Relaxed structures: Fm-3m Rb2O(100) on F-43m AlSb(110)

6 cells of Rb2O(100) on 5 of AlSb(110), with [01-3] along [1-11]; the film is strained by +2.8% and −3.1% in the plane and +0.2% along its normal. The learned potential PET-MAD placed the film on the substrate, for up to three pairs of terminations. DFT then relaxed up to 6 Å on each side of the interface, with the rest of the substrate held and the rest of the film rigid, and the same atoms of each slab alone.

The interface (55 Al, 36 O, 72 Rb and 55 Sb atoms), relaxed in r2SCAN+rVV10:
218
Lattice="-8.7189 6.1652 0 -4.3594 -12.3304 0 0 0 60.48" pbc="T T F"
Sb -6.543 -10.596 7.787
Sb -10.903 -4.431 7.787
Sb -6.543 -4.431 7.787
Sb -2.184 -4.431 7.787
Sb -6.543 1.735 7.787
Al -4.366 -11.844 8.597
Al -8.726 -5.679 8.597
Al -4.366 -5.679 8.597
Al -8.726 0.486 8.597
Al -4.366 0.486 8.597
Al -6.537 -9.275 10.115
Al -10.896 -3.109 10.115
Al -6.537 -3.109 10.115
Al -2.177 -3.109 10.115
Al -6.537 3.056 10.115
Sb -8.717 -7.724 10.253
Sb -4.357 -7.724 10.253
Sb -8.717 -1.559 10.253
Sb -4.357 -1.559 10.253
Sb -8.717 4.606 10.253
Al -4.36 -12.31 12.413
Sb -6.538 -10.76 12.367
Al -8.72 -6.145 12.413
Al -4.36 -6.145 12.413
Sb -10.897 -4.595 12.367
Sb -6.538 -4.595 12.367
Sb -2.178 -4.595 12.367
Al -8.72 0.02 12.413
Al -4.36 0.02 12.413
Sb -6.538 1.571 12.367
Al -6.539 -9.248 14.57
Sb -8.719 -7.707 14.57
Sb -4.359 -7.707 14.57
Al -10.899 -3.083 14.57
Al -6.539 -3.083 14.57
Al -2.18 -3.083 14.57
Sb -8.719 -1.541 14.57
Sb -4.359 -1.541 14.57
Al -6.539 3.083 14.57
Sb -8.719 4.624 14.57
Al -8.719 -6.165 16.75
Al -4.359 -6.165 16.75
Sb -10.899 -4.624 16.75
Sb -6.539 -4.624 16.75
Sb -2.18 -4.624 16.75
Al -8.719 0 16.75
Al -4.359 0 16.75
Al 0 0 16.75
Sb -6.539 1.541 16.75
Sb -2.18 1.541 16.75
Al -6.539 -9.248 18.929
Sb -8.719 -7.707 18.929
Sb -4.359 -7.707 18.929
Al -10.899 -3.083 18.929
Al -6.539 -3.083 18.929
Al -2.18 -3.083 18.929
Sb -8.719 -1.541 18.929
Sb -4.359 -1.541 18.929
Al -6.539 3.083 18.929
Sb -8.719 4.624 18.929
Al -8.719 -6.165 21.109
Al -4.359 -6.165 21.109
Sb -10.899 -4.624 21.109
Sb -6.539 -4.624 21.109
Sb -2.18 -4.624 21.109
Al -8.719 0 21.109
Al -4.359 0 21.109
Al 0 0 21.109
Sb -6.539 1.541 21.109
Sb -2.18 1.541 21.109
Al -6.539 -9.248 23.289
Sb -8.719 -7.707 23.289
Sb -4.359 -7.707 23.289
Al -10.899 -3.083 23.289
Al -6.539 -3.083 23.289
Al -2.18 -3.083 23.289
Sb -8.719 -1.541 23.289
Sb -4.359 -1.541 23.289
Al -6.539 3.083 23.289
Sb -8.719 4.624 23.289
Al -4.367 -12.318 25.447
Al -8.717 -6.142 25.437
Al -4.368 -6.144 25.443
Al -8.722 0.014 25.444
Sb -6.544 -10.773 25.487
Sb -10.905 -4.607 25.486
Sb -6.545 -4.593 25.498
Sb -2.185 -4.61 25.5
Al -4.356 0 25.457
Sb -6.537 1.546 25.482
Sb -8.72 -7.736 27.585
Sb -4.362 -7.708 27.613
Sb -4.355 -1.582 27.627
Sb -8.72 -1.53 27.624
Sb -8.734 4.571 27.594
Al -6.53 -9.286 27.72
Al -10.896 -3.092 27.697
Al -6.556 -3.114 27.742
Al -6.538 3.045 27.701
Al -2.187 -3.169 27.769
Al -4.347 -11.78 29.085
Al -8.763 -5.616 29.118
Al -8.717 0.619 29.144
Al -4.36 -5.594 29.179
Al -4.339 0.544 29.165
Sb -6.499 -10.626 30.047
Sb -10.933 -4.413 30.026
Sb -6.588 -4.478 30.059
Sb -6.502 1.768 30.054
Sb -2.187 -4.437 30.165
Rb -3.415 -7.597 32.877
Rb -0.937 -1.176 32.901
Rb -4.991 -3.081 33.036
Rb -8.178 -9.552 33.061
Rb -9.241 -5.025 33.147
Rb -8.122 0.608 33.11
O -4.335 -5.347 34.579
O -10.861 -3.219 34.616
O -6.559 -1.229 34.646
O -2.234 0.785 34.592
O -8.771 2.891 34.614
O -8.732 -7.354 34.661
Rb -4.37 -10.479 35.8
Rb -6.516 -6.38 35.867
Rb -2.199 -4.313 35.921
Rb -4.388 -0.199 35.916
Rb -6.584 3.954 35.866
Rb -8.719 -2.227 35.976
Rb -7.607 -9.443 36.298
Rb -3.26 -7.383 36.262
Rb -9.855 -5.327 36.321
Rb -5.497 -3.301 36.289
Rb -1.143 -1.224 36.273
Rb -7.598 0.875 36.313
O -5.449 -8.419 37.847
O -12.016 -6.359 37.852
O -7.646 -4.306 37.868
O -3.303 -2.259 37.858
O -9.8 -0.182 37.867
O -5.448 1.869 37.863
Rb -4.368 -10.47 39.491
Rb -7.638 -9.442 39.491
Rb -3.278 -7.387 39.491
Rb -6.548 -6.359 39.491
Rb -9.818 -5.332 39.491
Rb -2.189 -4.304 39.491
Rb -5.458 -3.277 39.491
Rb -8.728 -2.249 39.491
Rb -1.099 -1.222 39.491
Rb -4.368 -0.194 39.491
Rb -7.638 0.833 39.491
Rb -6.548 3.916 39.491
O -8.728 -7.387 41.171
O -4.368 -5.332 41.171
O -10.908 -3.277 41.171
O -6.548 -1.222 41.171
O -2.189 0.833 41.171
O -8.728 2.888 41.171
Rb -4.368 -10.47 42.851
Rb -7.638 -9.442 42.851
Rb -3.278 -7.387 42.851
Rb -6.548 -6.359 42.851
Rb -9.818 -5.332 42.851
Rb -2.189 -4.304 42.851
Rb -5.458 -3.277 42.851
Rb -8.728 -2.249 42.851
Rb -1.099 -1.222 42.851
Rb -4.368 -0.194 42.851
Rb -7.638 0.833 42.851
Rb -6.548 3.916 42.851
O -5.458 -8.415 44.531
O -11.997 -6.36 44.531
O -7.638 -4.304 44.531
O -3.278 -2.249 44.531
O -9.818 -0.194 44.531
O -5.458 1.861 44.531
Rb -4.368 -10.47 46.211
Rb -7.638 -9.442 46.211
Rb -3.278 -7.387 46.211
Rb -6.548 -6.359 46.211
Rb -9.818 -5.332 46.211
Rb -2.189 -4.304 46.211
Rb -5.458 -3.277 46.211
Rb -8.728 -2.249 46.211
Rb -1.099 -1.222 46.211
Rb -4.368 -0.194 46.211
Rb -7.638 0.833 46.211
Rb -6.548 3.916 46.211
O -8.73 -7.385 47.863
O -4.371 -5.33 47.863
O -10.91 -3.275 47.863
O -6.551 -1.22 47.863
O -2.191 0.835 47.863
O -8.73 2.89 47.863
Rb -4.373 -10.467 49.389
Rb -6.553 -6.357 49.389
Rb -2.193 -4.302 49.389
Rb -8.732 -2.247 49.389
Rb -4.373 -0.192 49.389
Rb -6.553 3.918 49.389
Rb -7.641 -9.442 49.857
Rb -3.281 -7.386 49.857
Rb -9.821 -5.331 49.857
Rb -5.461 -3.276 49.857
Rb -1.102 -1.221 49.857
Rb -7.641 0.834 49.857
O -5.463 -8.413 51.203
O -12.002 -6.358 51.203
O -7.643 -4.303 51.203
O -3.283 -2.248 51.203
O -9.822 -0.193 51.203
O -5.463 1.862 51.203
Rb -4.332 -10.452 52.707
Rb -6.512 -6.342 52.707
Rb -2.152 -4.287 52.707
Rb -8.691 -2.232 52.707
Rb -4.332 -0.177 52.707
Rb -6.512 3.934 52.707

The strained slab of Fm-3m Rb2O(100) alone (36 O and 72 Rb atoms), relaxed in r2SCAN+rVV10:
108
Lattice="-8.7189 6.1652 0 -4.3594 -12.3304 0 0 0 33.6" pbc="T T F"
Rb -7.755 -9.501 6.984
Rb -3.392 -7.452 6.986
Rb -9.704 -5.271 6.984
Rb -5.34 -3.225 6.984
Rb -0.99 -1.169 6.984
Rb -7.768 0.752 6.986
O -8.731 -7.387 8.427
O -4.368 -5.337 8.429
O -10.908 -3.279 8.433
O -6.547 -1.23 8.431
O -2.189 0.831 8.428
O -8.731 2.88 8.426
Rb -4.372 -10.468 9.81
Rb -6.552 -6.357 9.801
Rb -2.191 -4.31 9.804
Rb -8.726 -2.255 9.817
Rb -4.368 -0.196 9.807
Rb -6.551 3.914 9.793
Rb -7.63 -9.44 10.26
Rb -3.273 -7.384 10.26
Rb -9.832 -5.34 10.26
Rb -5.468 -3.28 10.26
Rb -1.109 -1.23 10.26
Rb -7.63 0.838 10.26
O -5.457 -8.413 11.762
O -12.006 -6.361 11.761
O -7.645 -4.305 11.762
O -3.285 -2.25 11.761
O -9.816 -0.192 11.762
O -5.456 1.863 11.761
Rb -4.371 -10.469 13.441
Rb -7.641 -9.442 13.441
Rb -3.281 -7.386 13.441
Rb -6.551 -6.359 13.441
Rb -9.82 -5.331 13.441
Rb -2.191 -4.304 13.441
Rb -5.461 -3.276 13.441
Rb -8.73 -2.249 13.441
Rb -1.101 -1.221 13.441
Rb -4.371 -0.194 13.441
Rb -7.641 0.834 13.441
Rb -6.551 3.916 13.441
O -8.73 -7.386 15.121
O -4.371 -5.331 15.121
O -10.91 -3.276 15.121
O -6.551 -1.221 15.121
O -2.191 0.834 15.121
O -8.73 2.889 15.121
Rb -4.371 -10.469 16.801
Rb -7.641 -9.442 16.801
Rb -3.281 -7.386 16.801
Rb -6.551 -6.359 16.801
Rb -9.82 -5.331 16.801
Rb -2.191 -4.304 16.801
Rb -5.461 -3.276 16.801
Rb -8.73 -2.249 16.801
Rb -1.101 -1.221 16.801
Rb -4.371 -0.194 16.801
Rb -7.641 0.834 16.801
Rb -6.551 3.916 16.801
O -5.461 -8.414 18.481
O -12 -6.359 18.481
O -7.641 -4.304 18.481
O -3.281 -2.249 18.481
O -9.82 -0.194 18.481
O -5.461 1.861 18.481
Rb -4.371 -10.469 20.161
Rb -7.641 -9.442 20.161
Rb -3.281 -7.386 20.161
Rb -6.551 -6.359 20.161
Rb -9.82 -5.331 20.161
Rb -2.191 -4.304 20.161
Rb -5.461 -3.276 20.161
Rb -8.73 -2.249 20.161
Rb -1.101 -1.221 20.161
Rb -4.371 -0.194 20.161
Rb -7.641 0.834 20.161
Rb -6.551 3.916 20.161
O -8.733 -7.385 21.813
O -4.374 -5.33 21.813
O -10.913 -3.275 21.813
O -6.553 -1.22 21.813
O -2.194 0.836 21.813
O -8.733 2.891 21.813
Rb -4.376 -10.467 23.339
Rb -6.555 -6.357 23.339
Rb -2.196 -4.302 23.339
Rb -8.735 -2.247 23.339
Rb -4.376 -0.192 23.339
Rb -6.555 3.918 23.339
Rb -7.644 -9.441 23.806
Rb -3.284 -7.386 23.806
Rb -9.823 -5.331 23.806
Rb -5.464 -3.276 23.806
Rb -1.105 -1.221 23.806
Rb -7.644 0.834 23.806
O -5.466 -8.412 25.152
O -12.005 -6.357 25.152
O -7.646 -4.302 25.152
O -3.286 -2.247 25.152
O -9.825 -0.192 25.152
O -5.466 1.863 25.152
Rb -4.335 -10.451 26.657
Rb -6.514 -6.341 26.657
Rb -2.155 -4.286 26.657
Rb -8.694 -2.231 26.657
Rb -4.335 -0.176 26.657
Rb -6.514 3.934 26.657
